Relaxed structures: P-3m1 BaMg2Sb2(0001) on F-43m ZnTe(110)

5 cells of BaMg2Sb2(0001) on 4 of ZnTe(110), with [1-100] along [1-10]; the film is strained by +4.0% and +1.9% in the plane and −1.8% along its normal. The learned potential PET-MAD placed the film on the substrate, for up to three pairs of terminations. DFT then relaxed up to 6 Å on each side of the interface, with the rest of the substrate held and the rest of the film rigid, and the same atoms of each slab alone.

The interface (15 Ba, 30 Mg, 30 Sb, 36 Te and 36 Zn atoms), relaxed in r2SCAN+rVV10:
147
Lattice="-8.606 0 0 -4.303 -12.1707 0 0 0 56" pbc="T T F"
Te -10.761 -7.771 7.33
Te -6.458 -7.771 7.33
Te -6.458 -1.685 7.33
Te -2.155 -1.685 7.33
Zn -8.611 -6.551 8.059
Zn -4.308 -6.551 8.059
Zn -8.611 -0.466 8.059
Zn -4.308 -0.466 8.059
Zn -10.759 -9.112 9.591
Zn -6.456 -9.112 9.591
Zn -6.456 -3.026 9.591
Zn -2.153 -3.026 9.591
Te -8.609 -10.642 9.696
Te -4.306 -10.642 9.696
Te -8.609 -4.557 9.696
Te -4.306 -4.557 9.696
Te -10.757 -7.623 11.799
Te -6.454 -7.623 11.799
Zn -8.605 -6.096 11.843
Zn -4.302 -6.096 11.843
Te -6.454 -1.538 11.799
Te -2.151 -1.538 11.799
Zn -8.605 -0.011 11.843
Zn -4.302 -0.011 11.843
Te -8.606 -10.649 13.966
Te -4.303 -10.649 13.966
Zn -10.758 -9.128 13.966
Zn -6.455 -9.128 13.966
Te -8.606 -4.564 13.966
Te -4.303 -4.564 13.966
Zn -6.455 -3.043 13.966
Zn -2.151 -3.043 13.966
Te -10.758 -7.607 16.117
Te -6.455 -7.607 16.117
Zn -8.606 -6.085 16.117
Zn -4.303 -6.085 16.117
Te -6.455 -1.521 16.117
Te -2.151 -1.521 16.117
Zn -4.303 0 16.117
Zn 0 0 16.117
Te -8.606 -10.649 18.269
Te -4.303 -10.649 18.269
Zn -10.758 -9.128 18.269
Zn -6.455 -9.128 18.269
Te -8.606 -4.564 18.269
Te -4.303 -4.564 18.269
Zn -6.455 -3.043 18.269
Zn -2.151 -3.043 18.269
Zn -12.893 -12.163 20.446
Te -10.77 -7.58 20.389
Te -6.45 -7.62 20.399
Zn -8.6 -6.119 20.366
Te -6.44 -1.506 20.385
Te -2.167 -1.466 20.368
Zn -8.624 -12.105 20.498
Zn -4.318 -6.051 20.474
Zn -2.169 -3.035 22.448
Zn -6.484 -9.262 22.465
Zn -10.721 -9.1 22.507
Te -8.623 -4.53 22.468
Zn -6.442 -3.03 22.507
Te -4.255 -10.619 22.596
Te -4.29 -4.545 22.675
Te -8.654 -10.706 22.757
Zn -8.674 -6.472 24.13
Te -6.412 -7.588 24.482
Te -2.08 -1.442 24.521
Te -6.649 -1.574 24.644
Te -10.804 -7.725 24.798
Zn -4.347 -11.878 24.933
Zn -4.302 -6.017 24.926
Zn -4.379 -0.341 24.975
Mg -10.169 -10.188 27.045
Mg -6.07 -3.036 27.008
Mg -6.061 -8.162 27.139
Mg -10.15 -5.711 27.242
Mg -1.654 -1.014 27.215
Sb -4.436 -10.629 27.401
Sb -4.492 -5.534 27.572
Sb -4.499 -0.55 27.774
Sb -8.791 -3.306 28.027
Sb -8.746 -8.044 28.218
Ba -7.318 -10.512 30.033
Ba -3.053 -8.065 30.006
Ba -7.293 -5.608 30.037
Ba -3.06 -3.195 29.983
Ba -7.351 -0.755 29.961
Sb -10.193 -10.496 32.13
Sb -5.89 -8.062 32.13
Sb -10.193 -5.628 32.13
Sb -5.89 -3.194 32.13
Sb -1.587 -0.76 32.13
Mg -4.449 -10.498 32.977
Mg -8.752 -8.063 32.977
Mg -4.449 -5.629 32.977
Mg -8.752 -3.195 32.977
Mg -4.449 -0.761 32.977
Mg -10.199 -10.497 35.009
Mg -5.896 -8.063 35.009
Mg -10.199 -5.629 35.009
Mg -5.896 -3.195 35.009
Mg -1.593 -0.761 35.009
Sb -4.458 -10.497 35.855
Sb -8.761 -8.062 35.855
Sb -4.458 -5.628 35.855
Sb -8.761 -3.194 35.855
Sb -4.458 -0.76 35.855
Ba -7.325 -10.498 37.995
Ba -3.022 -8.063 37.995
Ba -7.325 -5.629 37.995
Ba -3.022 -3.195 37.995
Ba -7.325 -0.761 37.995
Sb -10.193 -10.496 40.132
Sb -5.89 -8.062 40.132
Sb -10.193 -5.628 40.132
Sb -5.89 -3.194 40.132
Sb -1.587 -0.76 40.132
Mg -4.449 -10.498 40.978
Mg -8.752 -8.063 40.978
Mg -4.449 -5.629 40.978
Mg -8.752 -3.195 40.978
Mg -4.449 -0.761 40.978
Mg -10.199 -10.497 43.011
Mg -5.896 -8.063 43.011
Mg -10.199 -5.629 43.011
Mg -5.896 -3.195 43.011
Mg -1.593 -0.761 43.011
Sb -4.458 -10.497 43.857
Sb -8.761 -8.062 43.857
Sb -4.458 -5.628 43.857
Sb -8.761 -3.194 43.857
Sb -4.458 -0.76 43.857
Ba -7.315 -10.497 45.981
Ba -3.012 -8.063 45.981
Ba -7.315 -5.629 45.981
Ba -3.012 -3.194 45.981
Ba -7.315 -0.76 45.981
Sb -10.191 -10.501 48.234
Sb -5.888 -8.067 48.234
Sb -10.191 -5.633 48.234
Sb -5.888 -3.199 48.234
Sb -1.585 -0.765 48.234
Mg -4.445 -10.498 48.696
Mg -8.748 -8.064 48.696
Mg -4.445 -5.63 48.696
Mg -8.748 -3.196 48.696
Mg -4.445 -0.762 48.696

The strained slab of P-3m1 BaMg2Sb2(0001) alone (15 Ba, 30 Mg and 30 Sb atoms), relaxed in r2SCAN+rVV10:
75
Lattice="-8.606 0 0 -4.303 -12.1707 0 0 0 34.56" pbc="T T F"
Mg -10.22 -10.497 6.58
Mg -5.917 -8.065 6.58
Mg -10.221 -5.63 6.582
Mg -5.918 -3.196 6.584
Mg -1.615 -0.762 6.581
Sb -4.472 -10.498 7.047
Sb -8.775 -8.064 7.043
Sb -4.475 -5.631 7.048
Sb -8.777 -3.196 7.047
Sb -4.473 -0.761 7.046
Ba -7.345 -10.498 9.296
Ba -3.044 -8.064 9.293
Ba -7.345 -5.629 9.295
Ba -3.041 -3.196 9.296
Ba -7.344 -0.761 9.295
Sb -10.202 -10.499 11.414
Sb -5.899 -8.065 11.414
Sb -10.202 -5.631 11.414
Sb -5.899 -3.197 11.414
Sb -1.596 -0.762 11.414
Mg -4.457 -10.5 12.261
Mg -8.761 -8.066 12.261
Mg -4.457 -5.632 12.261
Mg -8.761 -3.198 12.261
Mg -4.457 -0.764 12.261
Mg -10.207 -10.5 14.293
Mg -5.904 -8.066 14.293
Mg -10.207 -5.632 14.293
Mg -5.904 -3.198 14.293
Mg -1.602 -0.763 14.293
Sb -4.467 -10.499 15.14
Sb -8.77 -8.065 15.14
Sb -4.467 -5.631 15.14
Sb -8.77 -3.197 15.14
Sb -4.467 -0.763 15.14
Ba -7.333 -10.5 17.279
Ba -3.03 -8.066 17.279
Ba -7.333 -5.632 17.279
Ba -3.03 -3.198 17.279
Ba -7.333 -0.764 17.279
Sb -10.202 -10.499 19.416
Sb -5.899 -8.065 19.416
Sb -10.202 -5.631 19.416
Sb -5.899 -3.197 19.416
Sb -1.596 -0.762 19.416
Mg -4.457 -10.5 20.263
Mg -8.761 -8.066 20.263
Mg -4.457 -5.632 20.263
Mg -8.761 -3.198 20.263
Mg -4.457 -0.764 20.263
Mg -10.207 -10.5 22.295
Mg -5.904 -8.066 22.295
Mg -10.207 -5.632 22.295
Mg -5.904 -3.198 22.295
Mg -1.602 -0.763 22.295
Sb -4.467 -10.499 23.142
Sb -8.77 -8.065 23.142
Sb -4.467 -5.631 23.142
Sb -8.77 -3.197 23.142
Sb -4.467 -0.763 23.142
Ba -7.324 -10.499 25.265
Ba -3.021 -8.065 25.265
Ba -7.324 -5.631 25.265
Ba -3.021 -3.197 25.265
Ba -7.324 -0.763 25.265
Sb -10.2 -10.504 27.518
Sb -5.897 -8.07 27.518
Sb -10.2 -5.636 27.518
Sb -5.897 -3.201 27.518
Sb -1.594 -0.767 27.518
Mg -4.454 -10.501 27.98
Mg -8.757 -8.067 27.98
Mg -4.454 -5.632 27.98
Mg -8.757 -3.198 27.98
Mg -4.454 -0.764 27.98
